Relaxed structures from a DFT study of MeSH adsorbed on bare Si(100), with buckled dimers (p(2×2))

They can include metastable forms and reference structures, such as a clean host or a free molecule. Learned potentials proposed many of the starting structures, and made any amorphous part.

A slab (CH20SSi56), relaxed in r2SCAN+rVV10 with the first 32 atoms held:
78
Lattice="10.8715 0 0 0 10.8715 0 0 0 30" pbc="T T F"
H 0.814 0.797 5.007
H 6.227 0.815 5
H 1.92 1.904 5.007
H 7.338 1.927 5
H 3.515 3.532 5.007
H 8.969 3.509 5
H 4.622 4.638 5.007
H 10.08 4.62 5
H 6.25 6.233 5.007
H 0.791 6.251 5
H 7.356 7.339 5.007
H 1.903 7.362 5
H 3.533 8.945 5
H 8.951 8.968 5.007
H 4.644 10.056 5
H 10.057 10.074 5.007
Si 0 0 5.929
Si 5.436 0 5.929
Si 2.718 2.718 5.929
Si 8.154 2.718 5.929
Si 0 5.436 5.929
Si 5.436 5.436 5.929
Si 2.718 8.154 5.929
Si 8.154 8.154 5.929
Si 4.077 1.359 7.287
Si 9.513 1.359 7.287
Si 1.359 4.077 7.287
Si 6.795 4.077 7.287
Si 4.077 6.795 7.287
Si 9.513 6.795 7.287
Si 1.359 9.513 7.287
Si 6.795 9.513 7.287
Si 8.145 0.011 8.646
Si 5.481 2.678 8.646
Si 10.826 2.759 8.643
Si 2.709 5.448 8.644
Si 8.165 5.416 8.641
Si 0.05 8.108 8.641
Si 5.391 8.2 8.64
Si 2.724 10.865 8.646
Si 1.328 1.375 9.913
Si 4.098 4.063 9.909
Si 6.775 6.811 9.89
Si 9.542 9.492 9.9
Si 6.817 1.343 10.101
Si 9.488 4.085 10.099
Si 1.384 6.774 10.098
Si 4.058 9.539 10.093
Si 10.857 0.007 11.247
Si 2.711 2.725 11.226
Si 5.431 5.455 11.236
Si 8.156 8.142 11.198
Si 5.439 0.003 11.502
Si 8.156 2.707 11.525
Si 10.864 5.432 11.489
Si 2.717 8.171 11.5
Si 9.528 6.949 12.738
Si 6.843 9.363 12.696
Si 9.65 1.324 12.787
Si 4.064 1.51 12.751
Si 1.341 3.931 12.752
Si 6.646 4.089 12.758
Si 4.229 6.835 12.77
Si 1.2 9.503 12.762
Si 2.004 0.69 13.484
Si 3.382 4.784 13.476
Si 7.478 6.145 13.472
Si 8.78 10.215 13.746
Si 0.445 2.269 14.207
Si 4.941 3.214 14.172
Si 5.922 7.744 14.186
Si 10.457 8.553 14.235
H 5.977 0.312 15.119
H 7.007 1.66 15.668
C 6.657 0.655 15.897
H 7.443 9.267 15.908
S 8.12 10.458 15.947
H 6.173 0.643 16.871

A slab (CH20SSi56), relaxed in r2SCAN+rVV10 with the first 32 atoms held:
78
Lattice="10.8715 0 0 0 10.8715 0 0 0 30" pbc="T T F"
H 0.814 0.797 5.007
H 6.227 0.815 5
H 1.92 1.904 5.007
H 7.338 1.927 5
H 3.515 3.532 5.007
H 8.969 3.509 5
H 4.622 4.638 5.007
H 10.08 4.62 5
H 6.25 6.233 5.007
H 0.791 6.251 5
H 7.356 7.339 5.007
H 1.903 7.362 5
H 3.533 8.945 5
H 8.951 8.968 5.007
H 4.644 10.056 5
H 10.057 10.074 5.007
Si 0 0 5.929
Si 5.436 0 5.929
Si 2.718 2.718 5.929
Si 8.154 2.718 5.929
Si 0 5.436 5.929
Si 5.436 5.436 5.929
Si 2.718 8.154 5.929
Si 8.154 8.154 5.929
Si 4.077 1.359 7.287
Si 9.513 1.359 7.287
Si 1.359 4.077 7.287
Si 6.795 4.077 7.287
Si 4.077 6.795 7.287
Si 9.513 6.795 7.287
Si 1.359 9.513 7.287
Si 6.795 9.513 7.287
Si 8.145 0.011 8.646
Si 5.486 2.671 8.64
Si 10.826 2.763 8.643
Si 2.708 5.447 8.644
Si 8.164 5.427 8.644
Si 0.044 8.113 8.644
Si 5.392 8.196 8.645
Si 2.729 10.855 8.642
Si 1.339 1.374 9.895
Si 4.105 4.055 9.895
Si 6.773 6.813 9.907
Si 9.534 9.496 9.91
Si 6.819 1.339 10.101
Si 9.488 4.098 10.099
Si 1.378 6.779 10.096
Si 4.056 9.53 10.101
Si 10.869 0.012 11.238
Si 2.721 2.709 11.201
Si 5.431 5.442 11.228
Si 8.151 8.158 11.231
Si 5.432 0.004 11.503
Si 8.145 2.727 11.513
Si 10.869 5.439 11.498
Si 2.717 8.151 11.511
Si 1.395 3.929 12.692
Si 4.217 6.765 12.741
Si 9.66 1.379 12.776
Si 4.083 1.523 12.751
Si 6.621 4.071 12.769
Si 9.506 6.941 12.759
Si 6.79 9.37 12.762
Si 1.21 9.515 12.763
Si 2.032 0.706 13.473
Si 7.441 6.127 13.48
Si 8.848 10.185 13.5
Si 3.327 4.814 13.719
Si 0.48 2.303 14.183
Si 5.869 7.7 14.19
Si 10.416 8.606 14.207
Si 4.991 3.142 14.253
S 2.358 5.459 15.72
H 1.726 4.267 15.923
H 4.21 4.413 16.846
H 4.299 6.195 16.83
C 3.649 5.335 16.986
H 3.178 5.387 17.965

A slab (CH20SSi56), relaxed in r2SCAN+rVV10 with the first 32 atoms held:
78
Lattice="10.8715 0 0 0 10.8715 0 0 0 30" pbc="T T F"
H 0.814 0.797 5.007
H 6.227 0.815 5
H 1.92 1.904 5.007
H 7.338 1.927 5
H 3.515 3.532 5.007
H 8.969 3.509 5
H 4.622 4.638 5.007
H 10.08 4.62 5
H 6.25 6.233 5.007
H 0.791 6.251 5
H 7.356 7.339 5.007
H 1.903 7.362 5
H 3.533 8.945 5
H 8.951 8.968 5.007
H 4.644 10.056 5
H 10.057 10.074 5.007
Si 0 0 5.929
Si 5.436 0 5.929
Si 2.718 2.718 5.929
Si 8.154 2.718 5.929
Si 0 5.436 5.929
Si 5.436 5.436 5.929
Si 2.718 8.154 5.929
Si 8.154 8.154 5.929
Si 4.077 1.359 7.287
Si 9.513 1.359 7.287
Si 1.359 4.077 7.287
Si 6.795 4.077 7.287
Si 4.077 6.795 7.287
Si 9.513 6.795 7.287
Si 1.359 9.513 7.287
Si 6.795 9.513 7.287
Si 8.145 0.01 8.644
Si 5.481 2.672 8.643
Si 10.831 2.762 8.644
Si 2.701 5.447 8.642
Si 8.165 5.426 8.644
Si 0.043 8.11 8.645
Si 5.389 8.204 8.64
Si 2.729 10.862 8.646
Si 1.343 1.381 9.91
Si 4.091 4.057 9.895
Si 6.773 6.824 9.895
Si 9.531 9.491 9.908
Si 6.815 1.334 10.099
Si 9.497 4.096 10.096
Si 1.377 6.774 10.101
Si 4.056 9.536 10.101
Si 2.73 2.715 11.238
Si 5.427 5.439 11.201
Si 8.16 8.149 11.229
Si 0.004 10.869 11.232
Si 8.157 2.715 11.498
Si 10.869 5.435 11.511
Si 2.722 8.15 11.503
Si 5.445 10.863 11.514
Si 6.646 4.113 12.691
Si 9.482 6.934 12.742
Si 9.659 1.353 12.759
Si 4.096 1.506 12.777
Si 1.361 3.927 12.764
Si 4.24 6.801 12.751
Si 6.788 9.339 12.77
Si 1.216 9.507 12.763
Si 2.031 0.694 13.5
Si 3.423 4.75 13.473
Si 8.844 10.158 13.482
Si 7.531 6.045 13.72
Si 0.452 2.262 14.207
Si 5.021 3.198 14.182
Si 10.417 8.586 14.191
Si 5.86 7.709 14.253
S 8.171 5.068 15.719
H 6.981 4.428 15.909
H 7.107 6.906 16.851
H 8.889 7.003 16.852
C 8.031 6.348 16.995
H 8.076 5.869 17.97

A slab (CH20SSi56), relaxed in r2SCAN+rVV10 with the first 32 atoms held:
78
Lattice="10.8715 0 0 0 10.8715 0 0 0 30" pbc="T T F"
H 0.814 0.797 5.007
H 6.227 0.815 5
H 1.92 1.904 5.007
H 7.338 1.927 5
H 3.515 3.532 5.007
H 8.969 3.509 5
H 4.622 4.638 5.007
H 10.08 4.62 5
H 6.25 6.233 5.007
H 0.791 6.251 5
H 7.356 7.339 5.007
H 1.903 7.362 5
H 3.533 8.945 5
H 8.951 8.968 5.007
H 4.644 10.056 5
H 10.057 10.074 5.007
Si 0 0 5.929
Si 5.436 0 5.929
Si 2.718 2.718 5.929
Si 8.154 2.718 5.929
Si 0 5.436 5.929
Si 5.436 5.436 5.929
Si 2.718 8.154 5.929
Si 8.154 8.154 5.929
Si 4.077 1.359 7.287
Si 9.513 1.359 7.287
Si 1.359 4.077 7.287
Si 6.795 4.077 7.287
Si 4.077 6.795 7.287
Si 9.513 6.795 7.287
Si 1.359 9.513 7.287
Si 6.795 9.513 7.287
Si 8.145 0.01 8.647
Si 5.482 2.675 8.646
Si 10.824 2.763 8.639
Si 8.167 5.422 8.642
Si 2.707 5.45 8.645
Si 0.044 8.111 8.648
Si 5.389 8.199 8.638
Si 2.727 10.862 8.643
Si 1.333 1.382 9.897
Si 4.096 4.061 9.904
Si 6.774 6.815 9.89
Si 9.538 9.499 9.913
Si 6.824 1.343 10.103
Si 9.493 4.093 10.099
Si 1.375 6.77 10.104
Si 4.056 9.531 10.094
Si 0.009 0 11.236
Si 2.713 2.724 11.214
Si 5.445 5.439 11.224
Si 8.146 8.151 11.217
Si 5.435 0.001 11.494
Si 8.173 2.712 11.52
Si 0.004 5.415 11.511
Si 2.718 8.152 11.504
Si 4.044 1.506 12.702
Si 9.492 6.922 12.744
Si 6.793 9.366 12.746
Si 1.219 9.532 12.74
Si 9.698 1.368 12.788
Si 1.355 3.899 12.776
Si 6.649 4.071 12.764
Si 4.226 6.792 12.751
Si 3.415 4.724 13.468
Si 7.437 6.132 13.519
Si 8.855 10.184 13.469
Si 2.133 0.59 13.74
Si 4.973 3.144 14.17
Si 5.858 7.731 14.216
Si 10.41 8.594 14.153
Si 0.469 2.264 14.293
H 3.847 9.85 15.375
S 3.121 0.055 15.775
H 1.407 9.267 16.202
C 1.88 10.063 16.775
H 1.14 10.818 17.036
H 2.368 9.686 17.671

A slab (CH20SSi56), relaxed in r2SCAN+rVV10 with the first 32 atoms held:
78
Lattice="10.8715 0 0 0 10.8715 0 0 0 30" pbc="T T F"
H 0.814 0.797 5.007
H 6.227 0.815 5
H 1.92 1.904 5.007
H 7.338 1.927 5
H 3.515 3.532 5.007
H 8.969 3.509 5
H 4.622 4.638 5.007
H 10.08 4.62 5
H 6.25 6.233 5.007
H 0.791 6.251 5
H 7.356 7.339 5.007
H 1.903 7.362 5
H 3.533 8.945 5
H 8.951 8.968 5.007
H 4.644 10.056 5
H 10.057 10.074 5.007
Si 0 0 5.929
Si 5.436 0 5.929
Si 2.718 2.718 5.929
Si 8.154 2.718 5.929
Si 0 5.436 5.929
Si 5.436 5.436 5.929
Si 2.718 8.154 5.929
Si 8.154 8.154 5.929
Si 4.077 1.359 7.287
Si 9.513 1.359 7.287
Si 1.359 4.077 7.287
Si 6.795 4.077 7.287
Si 4.077 6.795 7.287
Si 9.513 6.795 7.287
Si 1.359 9.513 7.287
Si 6.795 9.513 7.287
Si 8.143 0.011 8.646
Si 5.478 2.681 8.644
Si 10.826 2.764 8.642
Si 2.707 5.447 8.646
Si 8.172 5.418 8.642
Si 0.037 8.112 8.645
Si 5.394 8.196 8.638
Si 2.726 10.864 8.646
Si 1.334 1.384 9.903
Si 4.1 4.066 9.914
Si 6.78 6.81 9.888
Si 9.523 9.489 9.915
Si 6.819 1.348 10.093
Si 9.498 4.092 10.107
Si 1.37 6.77 10.093
Si 4.06 9.53 10.091
Si -0.001 0 11.232
Si 2.718 2.719 11.233
Si 5.473 5.42 11.222
Si 8.168 8.117 11.224
Si 5.435 0.008 11.488
Si 8.152 2.717 11.517
Si 0.001 5.438 11.517
Si 2.71 8.155 11.487
Si 4.181 6.744 12.716
Si 6.843 9.408 12.72
Si 9.669 1.363 12.773
Si 4.081 1.505 12.757
Si 1.354 3.92 12.773
Si 6.678 4.118 12.759
Si 9.471 6.912 12.759
Si 1.214 9.51 12.757
Si 2.023 0.696 13.491
Si 3.43 4.679 13.496
Si 8.91 10.159 13.496
Si 7.707 5.883 13.941
Si 6.009 7.577 13.975
Si 0.453 2.265 14.225
Si 5.031 3.147 14.189
Si 10.443 8.559 14.189
H 3.366 8.849 15.212
H 4.598 10.146 15.201
H 8.053 5.537 15.351
C 4.213 9.284 15.747
S 5.523 8.041 15.999
H 3.885 9.603 16.735
